Relaxed structures from a DFT study of the aqueous equilibrium [Ti(OH)4(H2O)2] + C6H9N3O2 ⇌ [Ti(C6H8N3O2)(OH)3] + 3 H2O; ligand, in any protonation state: L-histidinate

They can include metastable forms and fragments. Learned potentials proposed many of the starting structures.

A dissolved species (6 C, 11 H, 3 N, 5 O and 1 Ti atoms, singlet), relaxed in B3LYP-D4 in a continuum of water:
26
pbc="F F F"
Ti 1.016 -1.401 -0.639
N 1.186 0.728 -1.272
C 1.087 1.628 -0.109
C -0.379 1.98 0.167
C -1.256 0.796 0.458
C -2.516 0.796 1.007
N -2.923 -0.519 1.027
C -1.935 -1.277 0.515
N -0.907 -0.513 0.159
C 1.712 0.909 1.094
O 1.781 -0.373 0.981
O 2.078 1.543 2.088
H 2.111 0.806 -1.701
H 0.512 0.989 -1.994
H 1.64 2.563 -0.279
H -0.423 2.688 1.007
H -0.76 2.52 -0.716
H -3.142 1.605 1.373
H -1.989 -2.359 0.424
O 2.726 -1.761 -1.275
O 0.121 -1.782 -2.198
O 0.688 -2.877 0.434
H -3.813 -0.868 1.377
H 3.501 -1.7 -0.696
H -0.605 -1.293 -2.613
H 0.491 -2.828 1.381

A dissolved species (6 C, 13 H, 3 N, 6 O and 1 Ti atoms, singlet), relaxed in B3LYP-D4 in a continuum of water:
29
pbc="F F F"
Ti -2.121 0.696 1.345
N -0.559 -0.914 1.16
C 0.821 -0.41 1.325
C 1.84 -1.071 0.389
C 1.759 -0.633 -1.047
C 2.749 -0.699 -2.002
N 2.192 -0.2 -3.159
C 0.918 0.156 -2.891
N 0.621 -0.093 -1.623
C 0.82 1.121 1.232
O -0.348 1.674 1.245
O 1.879 1.752 1.187
H -0.677 -1.372 0.254
H -0.757 -1.629 1.863
H 1.127 -0.628 2.36
H 1.698 -2.162 0.467
H 2.852 -0.868 0.765
H 3.777 -1.049 -1.956
H 0.249 0.591 -3.631
O -1.794 0.723 -0.84
O -3.348 -0.66 1.11
O -2.05 0.664 3.191
O -3.15 2.22 1.076
H 2.66 -0.105 -4.058
H -0.876 0.394 -1.142
H -2.445 0.193 -1.324
H -3.209 -1.577 0.833
H -1.424 1.237 3.662
H -3.203 2.648 0.209

A dissolved species (6 C, 13 H, 3 N, 6 O and 1 Ti atoms, singlet), relaxed in B3LYP-D4 in a continuum of water:
29
pbc="F F F"
Ti -2.091 0.768 1.322
N -0.543 -0.858 1.158
C 0.839 -0.363 1.332
C 1.862 -1.04 0.414
C 1.805 -0.612 -1.026
C 2.809 -0.686 -1.966
N 2.27 -0.194 -3.135
C 0.992 0.165 -2.888
N 0.676 -0.075 -1.623
C 0.85 1.167 1.223
O -0.314 1.729 1.221
O 1.913 1.79 1.182
H -0.657 -1.316 0.251
H -0.75 -1.571 1.86
H 1.132 -0.572 2.372
H 1.708 -2.13 0.497
H 2.872 -0.845 0.801
H 3.835 -1.036 -1.902
H 0.335 0.595 -3.642
O -1.753 0.757 -0.881
O -3.331 -0.573 1.064
O -2.02 0.757 3.168
O -3.102 2.295 1.024
H 2.752 -0.105 -4.027
H -0.834 0.424 -1.167
H -2.398 0.21 -1.355
H -3.188 -1.515 0.888
H -2.532 0.111 3.678
H -3.137 2.723 0.155

A dissolved species with 12 outer waters (6 C, 35 H, 3 N, 17 O and 1 Ti atoms, singlet), relaxed in B3LYP-D4 in a continuum of water:
62
pbc="F F F"
Ti -0.952 -0.289 -0.761
N -0.616 1.896 -1.17
C -0.636 2.677 0.077
C -2.075 3.071 0.431
C -3 1.909 0.649
C -4.222 1.914 1.279
N -4.701 0.627 1.193
C -3.793 -0.123 0.545
N -2.747 0.621 0.197
C -0.022 1.813 1.18
O -0.05 0.551 0.968
O 0.429 2.341 2.212
H 0.308 1.96 -1.602
H -1.277 2.282 -1.847
H -0.04 3.595 -0.014
H -2.064 3.705 1.329
H -2.451 3.702 -0.392
H -4.776 2.712 1.767
H -3.91 -1.186 0.355
O 0.824 -0.618 -1.359
O -1.734 -0.468 -2.378
O -1.352 -1.855 0.088
H -5.587 0.289 1.565
H 1.577 -0.487 -0.735
H -1.539 0.079 -3.184
H -1.14 -2.15 1.016
O -0.924 1.008 -4.505
H -1.209 1.933 -4.448
H 0.025 1.014 -4.227
O 1.55 -1.051 2.471
H 1.718 -0.487 3.259
H 0.928 -0.491 1.944
O -0.562 -4.206 -1.151
H -0.926 -3.37 -0.776
H 0.225 -3.9 -1.655
O 1.633 -2.961 -2.371
H 1.66 -2.919 -3.339
H 1.282 -2.076 -2.073
O 3.11 -0.39 0.226
H 3.523 -1.195 -0.168
H 2.731 -0.669 1.088
O 2.954 2.066 -1.203
H 3.027 1.255 -0.659
H 2.58 1.746 -2.047
O 1.621 0.805 -3.479
H 2.247 0.304 -4.023
H 1.347 0.189 -2.744
O 0.184 -5.212 1.285
H 1.144 -5.339 1.304
H -0.02 -4.911 0.362
O 0.429 5.085 2.615
H 0.407 4.112 2.46
H 0.013 5.202 3.482
O -0.6 -2.832 2.495
H -0.278 -3.7 2.153
H 0.212 -2.291 2.624
O 1.689 1.046 4.303
H 1.194 1.52 3.592
H 1.069 0.989 5.045
O 4.067 -2.614 -1.104
H 3.237 -2.839 -1.589
H 4.26 -3.39 -0.557

A dissolved species with 12 outer waters (6 C, 35 H, 3 N, 17 O and 1 Ti atoms, singlet), relaxed in B3LYP-D4 in a continuum of water:
62
pbc="F F F"
Ti 0.696 0.081 -0.074
N 0.654 2.077 -1.063
C 0.858 3.149 -0.073
C -0.486 3.596 0.512
C -1.246 2.498 1.201
C -2.345 2.612 2.021
N -2.702 1.33 2.37
C -1.839 0.484 1.784
N -0.939 1.153 1.068
C 1.767 2.6 1.031
O 1.891 1.324 1.058
O 2.294 3.364 1.855
H 1.411 2.064 -1.754
H -0.207 2.229 -1.593
H 1.35 4.024 -0.523
H -0.312 4.426 1.212
H -1.088 4.008 -0.316
H -2.889 3.485 2.374
H -1.882 -0.596 1.898
O 2.126 -0.508 -1.108
O -0.659 -0.462 -1.223
O 0.706 -1.147 1.292
H -3.486 1.059 2.989
H 2.937 -0.893 -0.685
H -1.526 0.012 -1.328
H 0.791 -0.881 2.245
O 0.9 -0.336 3.871
H 1.275 -1.008 4.46
H 1.487 0.455 3.978
O -0.103 -0.707 -3.881
H 0.481 -1.495 -3.858
H -0.267 -0.553 -2.916
O 2.142 -3.461 0.922
H 1.584 -2.662 1.09
H 1.707 -3.895 0.154
O -2.835 -0.568 -4.243
H -3.248 -1.445 -4.267
H -1.862 -0.741 -4.221
O 2.524 1.867 4.181
H 2.224 2.442 4.901
H 2.502 2.436 3.373
O -1.521 -3.04 -1.048
H -2.105 -3.147 -1.814
H -1.198 -2.104 -1.106
O 0.774 -4.455 -1.306
H 0.604 -5.396 -1.465
H -0.117 -4.024 -1.218
O 1.858 -2.562 -3.052
H 1.968 -1.854 -2.378
H 1.505 -3.319 -2.536
O 2.339 0.867 -3.522
H 2.44 0.385 -2.671
H 1.501 0.496 -3.863
O 4.174 -1.842 0.092
H 3.529 -2.539 0.381
H 4.745 -2.276 -0.56
O -4.831 0.506 4.069
H -5.629 1.055 4.016
H -4.584 0.529 5.007
O -3.014 0.704 -1.797
H -3.747 0.351 -1.27
H -3.078 0.248 -2.673
